Relaxed crystal structures

Ni2Sb2Se5 (I4/mmm), relaxed in r2SCAN+rVV10:
{"group": "I4/mmm", "cell": {"a": 3.593, "c": 29.893}, "sites": [["Ni", "4d", 0, 0.5, 0.25], ["Sb", "4e", 0, 0, 0.4329], ["Se", "2a", 0, 0, 0], ["Se", "4e", 0, 0, 0.1149], ["Se", "4e", 0, 0, 0.3]]}

Ni2Sb2Se5 (P63/mmc), relaxed in r2SCAN+rVV10:
{"group": "P6_3/mmc", "cell": {"a": 3.858, "c": 30.745}, "sites": [["Se", "2c", "1/3", "2/3", 0.25], ["Ni", "4f", "2/3", "1/3", 0.2063], ["Se", "4e", 0, 0, 0.1662], ["Sb", "4f", "1/3", "2/3", 0.1018], ["Se", "4f", "2/3", "1/3", 0.0499]]}

Ni2Sb2Se5 (P-3m1), relaxed in r2SCAN+rVV10:
{"group": "P-3m1", "cell": {"a": 3.843, "c": 15.451}, "sites": [["Se", "1a", 0, 0, 0], ["Ni", "2d", "1/3", "2/3", 0.091], ["Se", "2d", "2/3", "1/3", 0.1711], ["Sb", "2c", 0, 0, 0.2999], ["Se", "2d", "1/3", "2/3", 0.4039]]}

Ni2Sb2Se5 (P3m1), relaxed in r2SCAN+rVV10:
{"group": "P3m1", "cell": {"a": 3.865, "c": 122.196}, "sites": [["Se", "1a", 0, 0, 0], ["Sb", "1c", "2/3", "1/3", 0.013], ["Se", "1b", "1/3", "2/3", 0.0292], ["Ni", "1a", 0, 0, 0.0393], ["Ni", "1a", 0, 0, 0.061], ["Ni", "1a", 0, 0, 0.0823], ["Ni", "1a", 0, 0, 0.1036], ["Ni", "1a", 0, 0, 0.1249], ["Ni", "1a", 0, 0, 0.1462], ["Ni", "1a", 0, 0, 0.1675], ["Ni", "1a", 0, 0, 0.1888], ["Ni", "1a", 0, 0, 0.2102], ["Ni", "1a", 0, 0, 0.2315], ["Ni", "1a", 0, 0, 0.2528], ["Ni", "1a", 0, 0, 0.2741], ["Ni", "1a", 0, 0, 0.2954], ["Ni", "1a", 0, 0, 0.3167], ["Ni", "1a", 0, 0, 0.338], ["Ni", "1a", 0, 0, 0.3597], ["Se", "1c", "2/3", "1/3", 0.0504], ["Se", "1b", "1/3", "2/3", 0.0716], ["Se", "1c", "2/3", "1/3", 0.0929], ["Se", "1b", "1/3", "2/3", 0.1142], ["Se", "1c", "2/3", "1/3", 0.1356], ["Se", "1b", "1/3", "2/3", 0.1569], ["Se", "1c", "2/3", "1/3", 0.1782], ["Se", "1b", "1/3", "2/3", 0.1995], ["Se", "1c", "2/3", "1/3", 0.2208], ["Se", "1b", "1/3", "2/3", 0.2421], ["Se", "1c", "2/3", "1/3", 0.2634], ["Se", "1b", "1/3", "2/3", 0.2847], ["Se", "1c", "2/3", "1/3", 0.3061], ["Se", "1b", "1/3", "2/3", 0.3274], ["Se", "1c", "2/3", "1/3", 0.3486], ["Se", "1b", "1/3", "2/3", 0.3698], ["Sb", "1c", "2/3", "1/3", 0.3859], ["Se", "1a", 0, 0, 0.399], ["Se", "1b", "1/3", "2/3", 0.4232], ["Sb", "1c", "2/3", "1/3", 0.4364], ["Se", "1a", 0, 0, 0.4524], ["Sb", "1b", "1/3", "2/3", 0.4683], ["Se", "1c", "2/3", "1/3", 0.4815], ["Se", "1a", 0, 0, 0.5056], ["Sb", "1b", "1/3", "2/3", 0.5188], ["Se", "1c", "2/3", "1/3", 0.5347], ["Sb", "1a", 0, 0, 0.5506], ["Se", "1b", "1/3", "2/3", 0.5639], ["Se", "1c", "2/3", "1/3", 0.5879], ["Sb", "1a", 0, 0, 0.6012], ["Se", "1b", "1/3", "2/3", 0.6171], ["Sb", "1c", "2/3", "1/3", 0.633], ["Se", "1a", 0, 0, 0.6462], ["Se", "1b", "1/3", "2/3", 0.6703], ["Sb", "1c", "2/3", "1/3", 0.6835], ["Se", "1a", 0, 0, 0.6994], ["Sb", "1b", "1/3", "2/3", 0.7153], ["Se", "1c", "2/3", "1/3", 0.7286], ["Se", "1a", 0, 0, 0.7526], ["Sb", "1b", "1/3", "2/3", 0.7659], ["Se", "1c", "2/3", "1/3", 0.7818], ["Sb", "1a", 0, 0, 0.7977], ["Se", "1b", "1/3", "2/3", 0.8109], ["Se", "1c", "2/3", "1/3", 0.835], ["Sb", "1a", 0, 0, 0.8482], ["Se", "1b", "1/3", "2/3", 0.8641], ["Sb", "1c", "2/3", "1/3", 0.8801], ["Se", "1a", 0, 0, 0.8933], ["Se", "1b", "1/3", "2/3", 0.9174], ["Sb", "1c", "2/3", "1/3", 0.9306], ["Se", "1a", 0, 0, 0.9465], ["Sb", "1b", "1/3", "2/3", 0.9624], ["Se", "1c", "2/3", "1/3", 0.9757]]}

Ni2Sb2Se5 (P2/m), relaxed in r2SCAN+rVV10:
{"group": "P2/m", "cell": {"a": 9.176, "b": 3.821, "c": 5.804, "beta": 102.97}, "sites": [["Ni", "1a", 0, 0, 0], ["Ni", "1c", 0, 0, 0.5], ["Se", "2m", 0.2239, 0, 0.3474], ["Se", "2n", 0.1051, 0.5, 0.7973], ["Sb", "2n", 0.3699, 0.5, 0.6546], ["Se", "1d", 0.5, 0, 0]]}

Ni2Sb2Se5 (C2/m), relaxed in r2SCAN+rVV10:
{"group": "C2/m", "cell": {"a": 12.247, "b": 3.834, "c": 17.04, "beta": 92.72}, "sites": [["Ni", "2a", 0, 0, 0], ["Ni", "2d", 0, 0.5, 0.5], ["Ni", "4i", 0.2346, 0.5, 0.0935], ["Sb", "4i", 0.462, 0, 0.1932], ["Sb", "4i", 0.2095, 0, 0.3848], ["Se", "4i", 0.3639, 0, 0.0457], ["Se", "4i", 0.1112, 0, 0.121], ["Se", "4i", 0.3171, 0.5, 0.23], ["Se", "4i", 0.0542, 0.5, 0.3615], ["Se", "4i", 0.1335, 0, 0.5279]]}

Ni2Sb2Se5 (Cmc21), relaxed in r2SCAN+rVV10:
{"group": "Cmc2_1", "cell": {"a": 3.869, "b": 12.359, "c": 16.237}, "sites": [["Se", "4a", 0, 0.1394, 0], ["Ni", "4a", 0, 0.5024, 0.0619], ["Ni", "4a", 0, 0.7795, 0.9678], ["Se", "4a", 0, 0.8773, 0.0997], ["Se", "4a", 0, 0.4102, 0.933], ["Sb", "4a", 0, 0.2263, 0.1694], ["Sb", "4a", 0, 0.0396, 0.8472], ["Se", "4a", 0, 0.5778, 0.2004], ["Se", "4a", 0, 0.7001, 0.8278]]}

Ni2Sb2Se5 (C2/m), relaxed in r2SCAN+rVV10:
{"group": "C2/m", "cell": {"a": 12.607, "b": 3.853, "c": 16.029, "beta": 93.38}, "sites": [["Ni", "2a", 0, 0, 0], ["Ni", "2d", 0, 0.5, 0.5], ["Sb", "4i", 0.2414, 0.5, 0.113], ["Ni", "4i", 0.4711, 0, 0.2062], ["Sb", "4i", 0.2073, 0, 0.3791], ["Se", "4i", 0.3934, 0, 0.0592], ["Se", "4i", 0.0897, 0, 0.1491], ["Se", "4i", 0.356, 0.5, 0.2515], ["Se", "4i", 0.0569, 0.5, 0.3505], ["Se", "4i", 0.1319, 0, 0.5294]]}

Ni2Sb2Se5 (Cm), relaxed in r2SCAN+rVV10:
{"group": "Cm", "cell": {"a": 12.396, "b": 3.838, "c": 16.769, "beta": 92.1}, "sites": [["Ni", "2a", 0, 0, 0], ["Ni", "2a", -0.018, 0.5, 0.477], ["Sb", "2a", 0.2332, 0.5, 0.107], ["Ni", "2a", 0.4585, 0, 0.197], ["Sb", "2a", 0.194, 0, 0.3621], ["Se", "2a", 0.3728, 0, 0.0431], ["Se", "2a", 0.0749, 0, 0.1416], ["Se", "2a", 0.3435, 0.5, 0.24], ["Se", "2a", 0.0416, 0.5, 0.3344], ["Se", "2a", 0.1135, 0, 0.5062], ["Ni", "2a", 0.7678, 0.5, 0.9066], ["Sb", "2a", 0.5374, 0, 0.7973], ["Sb", "2a", 0.7759, 0, 0.5942], ["Se", "2a", 0.6246, 0, 0.9454], ["Se", "2a", 0.8919, 0, 0.877], ["Se", "2a", 0.6859, 0.5, 0.7693], ["Se", "2a", 0.9267, 0.5, 0.618], ["Se", "2a", 0.8492, 0, 0.4491]]}

Ni2Sb2Se5 (P21/m), relaxed in r2SCAN+rVV10:
{"group": "P2_1/m", "cell": {"a": 10.312, "b": 3.79, "c": 10.924, "beta": 115.11}, "sites": [["Ni", "2e", 0.038, 0.25, 0.1536], ["Ni", "2e", 0.3769, 0.25, 0.0412], ["Sb", "2e", 0.206, 0.25, 0.6065], ["Sb", "2e", 0.7934, 0.25, 0.7374], ["Se", "2e", 0.1182, 0.25, 0.9712], ["Se", "2e", 0.5814, 0.25, 0.8012], ["Se", "2e", 0.6321, 0.25, 0.1077], ["Se", "2e", 0.6482, 0.25, 0.4773], ["Se", "2e", 0.9857, 0.25, 0.3527]]}
